Relaxed surfaces of AlGa7O12 (R-3)

Miller indices refer to the conventional cell with roughly a = 9.9 Å, c = 13.3 Å. A slab's termination, or an adsorbate's site, needn't be the most stable one. Unless it was free, the lattice is the bulk crystal's, which may come from another functional.

A (0001) slab (6 Al, 42 Ga and 72 O atoms), relaxed in r2SCAN+rVV10:
120
Lattice="9.8958 0 0 -4.9479 8.57 0 0 0 26.6785" pbc="T T F"
Ga 0 0 7.64
O -0.836 1.562 7.739
O 1.537 2.785 7.728
Ga -2.456 4.294 7.655
Ga 2.457 4.296 7.655
O -3.304 5.846 7.728
O 4.013 7.065 7.739
O -3.178 8.513 7.739
Ga -0.001 8.55 7.655
O 1.767 8.508 7.728
O 4.162 1.561 7.788
O 6.463 2.824 7.788
O 4.219 4.186 7.788
O -0.697 4.285 7.805
O 1.585 5.824 7.805
O -0.888 7.031 7.805
Ga 2.486 1.44 8.638
Ga 7.406 1.433 8.638
Ga 4.952 5.697 8.638
Al 0 5.713 8.714
Ga 0.001 2.865 8.979
Al 4.948 2.857 8.958
Ga -2.467 7.136 8.979
Ga 2.466 7.138 8.979
O 3.227 0.1 10.003
O 8.175 0.095 9.98
O 0.943 1.442 9.98
O 5.856 1.469 9.953
O 8.195 2.745 10.003
O 3.292 2.764 9.953
O 5.696 4.337 9.953
O 0.764 4.413 9.966
O -1.509 5.702 9.966
O 3.421 5.725 10.003
O 0.744 7.026 9.966
O 5.725 7.032 9.98
Ga 0 0 10.837
Ga 4.957 0.018 10.845
Ga 2.485 4.268 10.845
Ga 7.402 4.284 10.845
Ga 2.497 1.424 11.399
Ga 7.414 1.45 11.399
Ga 0 5.713 11.416
Ga 4.933 5.696 11.399
O 6.453 0.009 12.213
O 4.216 1.351 12.248
O 1.729 2.977 12.213
O 6.617 2.975 12.248
O 4.01 4.243 12.248
O -0.978 4.28 12.233
O 1.73 5.583 12.233
O 6.662 5.584 12.213
O -0.752 7.276 12.233
O 1.48 0.028 12.259
O 9.131 1.267 12.259
O 4.232 7.274 12.259
Ga 0.005 2.84 13.029
Ga -2.491 7.145 13.029
Ga 2.486 7.155 13.029
Al 4.948 2.857 13.083
Al 0 0 13.595
Ga 4.942 0.017 13.65
Ga 2.491 4.281 13.65
Ga 7.41 4.272 13.65
O 0.732 1.505 14.43
O 5.712 1.589 14.419
O 3.468 2.828 14.419
O 0.752 4.15 14.445
O 5.663 4.152 14.419
O -1.73 5.843 14.445
O 0.978 7.146 14.445
O -4.01 7.183 14.43
O 3.278 8.451 14.43
O -1.505 2.848 14.466
O 3.234 5.843 14.466
O -1.729 8.449 14.466
Ga 2.451 1.433 15.28
Ga 7.429 1.406 15.28
Ga 0 5.713 15.262
Ga 4.963 5.731 15.28
Ga -0.009 2.839 15.833
Ga 4.948 2.857 15.841
Ga 2.494 7.142 15.833
Ga -2.485 7.159 15.833
O 1.656 0.093 16.726
O 6.649 0.112 16.675
O 4.005 1.414 16.698
O 8.988 1.388 16.726
O 1.721 2.756 16.675
O 6.668 2.761 16.698
O -0.744 4.401 16.712
O 4.17 4.394 16.698
O 1.509 5.725 16.712
O 6.475 5.702 16.675
O -0.764 7.014 16.712
O 4.2 7.09 16.726
Al 0 0 17.721
Ga -2.466 4.289 17.7
Ga 2.467 4.29 17.7
Ga -0.001 8.561 17.7
Ga 2.462 1.417 18.041
Ga 7.438 1.424 18.041
Al 0 5.713 17.964
Ga 4.944 5.729 18.041
O 8.38 0.033 18.89
O 0.786 1.296 18.89
O 5.784 1.295 18.939
O 3.178 2.914 18.939
O 0.888 4.396 18.874
O 5.882 4.361 18.939
O -1.585 5.603 18.874
O 0.697 7.141 18.874
O 5.677 7.241 18.89
O 3.411 0.071 18.951
Ga 0.001 2.877 19.024
Ga 4.948 2.857 19.038
O 8.129 2.918 18.951
O 3.304 5.581 18.951
Ga -2.457 7.131 19.024
Ga 2.456 7.132 19.024

A (3-2-12) slab (8 Al, 56 Ga and 96 O atoms), relaxed in r2SCAN+rVV10:
160
Lattice="10.5771 0 0 -0.6594 12.2451 0 0 0 25.3342" pbc="T T F"
O 1.493 2.219 6.503
O 6.724 2.18 6.47
O 0.909 5.325 6.541
O 6.299 5.326 6.551
Ga 6.549 3.74 7.312
Ga 1.263 3.776 7.338
O 2.516 7.961 7.311
O 7.758 8.046 7.314
Ga 1.118 6.838 7.439
Ga 6.416 6.85 7.453
O 0.011 8.376 7.502
O 5.334 8.405 7.564
Ga 6.494 0.82 7.664
Ga 1.167 0.898 7.702
Ga 1.419 9.622 7.767
Al 6.738 9.576 7.843
O 3.136 10.359 7.784
O 8.377 10.355 7.822
O 5.842 11.215 8.15
O 4.696 0.956 8.204
O 0.491 11.293 8.156
O 9.955 1.046 8.254
Ga 3.786 8.64 8.538
Ga 9.078 8.648 8.539
O -0.035 3.725 8.784
O 5.266 3.765 8.767
O 7.49 1.705 8.941
O 2.732 4.232 8.895
O 8.067 4.175 8.942
O 2.142 1.7 9.036
Ga 3.876 2.425 8.988
Al 9.149 2.459 9.023
Ga 3.841 11.509 9.031
Ga 9.131 11.54 8.988
Ga 4.246 5.358 9.303
Ga 9.551 5.361 9.287
O 0.799 6.201 9.267
O 6.107 6.189 9.285
O 6.977 9.11 9.636
O 8.772 7.018 9.709
O 1.712 9.123 9.654
O 3.514 7.025 9.772
O 4.423 9.838 10.059
O 9.727 9.847 10.062
Ga 1.388 4.446 10.288
Ga 6.699 4.502 10.291
Ga 0.974 10.695 10.388
Ga 6.276 10.68 10.379
O 2.479 11.889 10.375
O 7.797 11.851 10.375
Ga 1.631 7.447 10.498
Ga 6.916 7.45 10.522
O 5.806 0.037 10.638
O 0.574 0.092 10.664
Ga 7.24 1.291 10.722
Al 2.007 1.269 10.76
O 9.161 2.152 10.811
O 3.83 2.121 10.865
O 10.035 4.925 11.118
O 4.694 4.976 11.141
O 1.237 2.879 11.334
O 6.475 2.94 11.315
O 2.163 5.68 11.575
O 7.42 5.657 11.662
O 0.144 7.717 11.737
O 5.398 7.679 11.739
Ga 4.352 0.358 11.823
Ga 9.656 0.362 11.789
Al 3.93 6.537 11.839
Ga 9.254 6.508 11.893
Ga 4.23 9.373 11.883
Ga 9.518 9.392 11.896
O 2.812 8.099 12.05
O 8.076 8.136 12.026
Ga 4.669 3.295 12.103
Ga 9.956 3.26 12.111
O 0.831 10.187 12.23
O 6.103 10.182 12.224
O 2.432 0.802 12.565
O 7.736 0.822 12.582
O 3.5 10.924 12.752
O 8.805 10.945 12.769
O 5.133 1.564 13.11
O 10.405 1.559 13.104
Ga 1.281 8.487 13.223
Ga 6.567 8.451 13.231
O 3.161 3.61 13.308
O 8.425 3.648 13.285
Ga 1.719 2.355 13.439
Ga 1.983 5.238 13.441
Ga 7.006 2.374 13.451
Al 7.306 5.21 13.495
Ga 1.58 11.384 13.545
Ga 6.885 11.389 13.511
O 0.516 4.03 13.597
O 5.839 4.067 13.595
O 3.817 6.089 13.672
O 9.073 6.067 13.759
O 4.761 8.806 14.019
O 9.999 8.867 14
O 1.202 6.821 14.216
O 6.543 6.77 14.194
O 2.075 9.595 14.523
O 7.406 9.625 14.469
Ga 3.996 10.456 14.612
Al 9.23 10.477 14.574
O 0.085 11.654 14.67
O 5.431 11.709 14.696
Ga 4.321 4.297 14.812
Ga 9.606 4.3 14.836
Ga 10.263 1.052 14.946
Ga 4.961 1.067 14.955
Ga 4.538 7.245 15.043
Ga 9.849 7.3 15.047
O 2.78 12.141 14.959
O 8.098 12.103 14.959
O 1.51 1.9 15.272
O 6.813 1.909 15.275
O 2.465 4.728 15.625
O 7.723 4.722 15.562
O 4.26 2.637 15.699
O 9.524 2.623 15.68
O 5.129 5.558 16.049
Ga 1.686 6.385 16.047
Ga 6.991 6.388 16.031
O -0.14 5.545 16.068
Ga 2.106 0.206 16.346
Ga 7.396 0.238 16.304
Al 2.087 9.288 16.311
Ga 7.361 9.322 16.346
O 9.095 10.047 16.299
O 8.505 7.514 16.439
O 3.17 7.572 16.392
O 3.747 10.041 16.394
O 0.695 8.022 16.55
O 5.97 7.981 16.567
Ga 2.159 3.099 16.795
Ga 7.451 3.106 16.796
O 1.282 10.701 17.081
O 6.54 10.79 17.13
O 0.168 0.454 17.179
O 5.395 0.532 17.185
O 2.859 1.391 17.513
O 8.101 1.387 17.55
Al 4.498 2.17 17.492
Ga 9.818 2.125 17.567
Ga -0.508 10.848 17.633
Ga 4.743 10.926 17.67
O 5.902 3.342 17.77
O 0.648 3.371 17.832
Ga 4.82 4.897 17.881
Ga 10.118 4.909 17.895
O 3.479 3.7 18.021
O 8.72 3.785 18.023
Ga 4.688 8.007 18.023
Ga 9.974 7.971 17.996
O -0.25 6.422 18.793
O 4.938 6.421 18.783
O 9.744 9.528 18.831
O 4.512 9.567 18.864

A (12-32) slab (8 Al, 56 Ga and 96 O atoms), relaxed in r2SCAN+rVV10:
160
Lattice="10.5771 0 0 0.6594 12.2451 0 0 0 25.4036" pbc="T T F"
O 7.049 7.891 6.49
O 6.488 4.756 6.595
O 1.797 7.769 6.609
O 1.35 4.82 6.651
O 8.061 2.12 7.305
Ga 6.852 6.33 7.321
O 2.828 2.101 7.359
O 0.323 1.743 7.548
Ga 6.669 3.249 7.519
Ga 1.459 3.259 7.455
Al 1.657 6.287 7.48
O 5.545 1.741 7.653
Ga 1.499 9.197 7.665
Ga 6.789 9.242 7.677
Ga 1.729 0.471 7.785
Ga 6.998 0.519 7.827
O 4.142 12.032 7.841
O 9.394 12.014 7.863
O 1.495 11.047 8.145
O 4.995 9.138 8.224
O 10.279 9.133 8.213
O 6.792 11.073 8.193
Al 4.032 1.449 8.576
Ga 9.364 1.487 8.554
O 0.345 6.334 8.8
O 5.581 6.319 8.805
O 3.029 5.873 8.889
O 8.375 5.878 8.914
Ga 4.198 7.681 9.039
Ga 9.499 7.66 9.015
O 2.456 8.397 9.035
O 7.748 8.382 8.993
Ga 4.842 10.85 9.048
Ga 10.153 10.838 9.054
O 1.105 3.893 9.313
Ga 4.556 4.71 9.313
Ga 9.862 4.721 9.313
O 6.436 3.873 9.362
O 2.091 0.992 9.683
O 7.324 1.063 9.724
O 3.813 3.044 9.685
O 9.059 3.081 9.745
O 4.759 0.315 10.054
O 10.092 0.291 10.091
Ga 1.687 5.636 10.314
Ga 6.993 5.618 10.268
O 3.469 10.516 10.399
O 8.781 10.51 10.425
Ga 7.283 11.709 10.413
Ga 1.991 2.673 10.523
Ga 1.978 11.703 10.466
Al 7.309 2.69 10.566
O 0.788 10.091 10.72
O 6.122 10.1 10.677
Ga 7.532 8.828 10.764
Ga 2.233 8.867 10.796
O 4.196 7.995 10.904
O 9.503 8.033 10.877
O 5.014 5.181 11.138
O 10.322 5.196 11.148
O 1.547 7.18 11.397
O 6.826 7.151 11.361
O 2.459 4.433 11.611
O 7.733 4.399 11.597
O 5.815 2.414 11.732
O 0.495 2.384 11.759
Al 9.901 9.739 11.8
Ga 4.655 9.757 11.842
Ga 4.563 0.718 11.883
Ga 9.838 0.712 11.918
Ga 9.614 3.593 11.938
O 8.409 1.988 12.037
Ga 4.341 3.593 11.96
O 3.155 1.995 12.077
Ga 5.004 6.84 12.155
Ga 10.276 6.872 12.153
O 1.838 12.128 12.318
O 7.072 12.168 12.266
O 8.099 9.306 12.611
O 2.765 9.367 12.655
O 9.79 11.374 12.749
O 4.456 11.435 12.793
O 5.483 8.573 13.138
O 10.717 8.613 13.085
Ga 6.892 1.656 13.249
Ga 1.62 1.624 13.25
O 8.74 6.501 13.327
Ga 7.555 4.902 13.444
O 3.487 6.508 13.366
Ga 2.282 4.903 13.465
Ga 2.057 7.784 13.486
Ga 7.333 7.778 13.52
O 0.824 6.112 13.645
Al 2.654 11.002 13.604
Ga 7.9 10.984 13.561
O 6.081 6.082 13.672
O 4.163 4.097 13.806
O 9.437 4.062 13.793
O 5.07 1.345 14.043
O 10.348 1.316 14.007
O 1.574 3.3 14.256
O 6.882 3.315 14.266
O 2.393 0.462 14.526
O 7.7 0.501 14.5
Ga 5.023 11.913 14.639
Ga 10.322 11.874 14.608
O 1.19 10.65 14.684
O 6.433 10.641 14.727
Al 4.587 5.806 14.838
Ga 9.905 5.823 14.881
Ga 10.577 9.037 14.938
Ga 5.273 9.032 14.99
O 3.774 10.23 14.979
O 9.086 10.225 15.004
Ga 4.903 2.878 15.136
Ga 10.209 2.859 15.089
O 1.803 8.205 15.312
O 7.137 8.181 15.349
O 2.837 5.415 15.659
O 8.083 5.451 15.719
O 4.572 7.433 15.679
O 9.805 7.504 15.721
O 5.46 4.623 16.042
Ga 2.034 3.775 16.09
Ga 7.34 3.786 16.091
O 10.791 4.603 16.091
O 4.148 0.114 16.41
O 9.44 0.098 16.369
Ga 2.397 0.836 16.388
Ga 7.698 0.815 16.365
Ga 2.402 9.902 16.35
Ga 7.713 9.891 16.356
O 3.521 2.618 16.489
O 8.867 2.623 16.514
O 0.973 2.162 16.603
O 6.315 2.177 16.598
Ga 2.531 7.009 16.85
Al 7.864 7.047 16.828
O 5.763 9.668 17.211
O 2.276 11.608 17.191
O 7.561 11.603 17.179
O 11.06 9.694 17.259
O 3.161 8.727 17.54
Ga 4.898 7.977 17.576
Ga 10.167 8.024 17.618
O 8.413 8.709 17.563
Ga 5.767 11.499 17.727
Ga 11.056 11.544 17.739
O 6.351 6.755 17.751
Al 10.239 2.208 17.924
Ga 5.227 5.247 17.885
Ga 10.437 5.237 17.949
O 0.995 6.753 17.856
O 9.067 6.395 18.045
Ga 5.044 2.165 18.082
O 3.835 6.375 18.099
O 10.099 0.726 18.795
O 5.408 3.74 18.809
O 10.546 3.676 18.753
O 4.847 0.605 18.914

A (10-11) slab (4 Al, 28 Ga and 48 O atoms), relaxed in r2SCAN+rVV10:
80
Lattice="7.2423 0 0 -0.4815 7.2262 0 0 0 26.953" pbc="T T F"
O 0.163 2.269 6.986
O 4.752 3.312 7.017
O 3.518 5.872 6.991
O 0.94 6.949 7.018
Ga 1.845 1.49 7.414
Ga 5.69 1.696 7.39
Ga 5.202 5.073 7.4
Ga 1.809 5.287 7.433
O -0.187 4.885 7.949
O 3.672 1.309 8.014
O 2.175 3.479 8.015
O 5.497 7.1 7.962
Al 3.876 3.119 8.759
Ga 0.263 3.214 8.802
Ga -0.025 6.766 8.776
Ga 3.61 6.816 8.773
O 1.074 1.328 9.222
O 5.743 2.464 9.204
O 4.458 4.859 9.197
O 1.901 6.022 9.265
O 4.732 0 10.536
O 3.45 2.538 10.495
O 0.871 3.69 10.563
O -0.396 6.108 10.551
Ga 1.739 1.797 10.922
Ga 5.32 1.786 10.922
Al 1.434 5.435 10.949
Ga 5.089 5.395 10.896
O 2.105 0.053 11.66
O 7.06 1.51 11.688
O 5.478 3.701 11.705
O 3.142 5.122 11.665
Ga -0.014 3.41 12.418
Ga 3.602 3.433 12.425
Ga -0.263 7.03 12.443
Ga 3.353 6.995 12.425
O 0.629 5.189 12.736
O 4.449 1.559 12.753
O 1.883 2.661 12.753
O 5.247 6.272 12.761
O 0.867 0.243 14.2
O 6.83 2.756 14.192
O 4.206 3.839 14.217
O 2.951 6.367 14.2
Ga 1.482 2.033 14.528
Ga 5.098 1.998 14.51
Ga 1.233 5.595 14.528
Ga 4.848 5.619 14.535
O 6.599 5.327 15.248
O 5.498 0.292 15.265
O 3.211 1.749 15.293
O 1.693 3.907 15.288
Ga 3.577 0.005 16.031
Ga 7.239 0.016 16.031
Al 3.401 3.593 16.004
Ga 6.988 3.633 16.057
O 0.585 1.802 16.417
O 5.231 2.92 16.402
O 3.964 5.338 16.39
O 1.385 6.49 16.458
O 4.243 0.474 17.731
O 2.933 3.006 17.688
O 6.335 6.564 17.749
O 0.377 4.169 17.756
Ga 1.225 2.212 18.18
Ga 4.86 2.262 18.177
Ga 4.571 5.814 18.151
Al 0.959 5.909 18.194
O 1.644 0.493 18.939
O 2.66 5.55 18.938
O 6.58 1.928 18.991
O 5.022 4.143 19.004
Ga 3.471 0.312 19.539
Ga 3.026 3.741 19.52
Ga 6.868 0.106 19.563
Ga 6.875 3.955 19.553
O 3.895 2.079 19.935
O 0.083 5.716 19.936
O 1.317 3.156 19.962
O 4.672 6.759 19.967
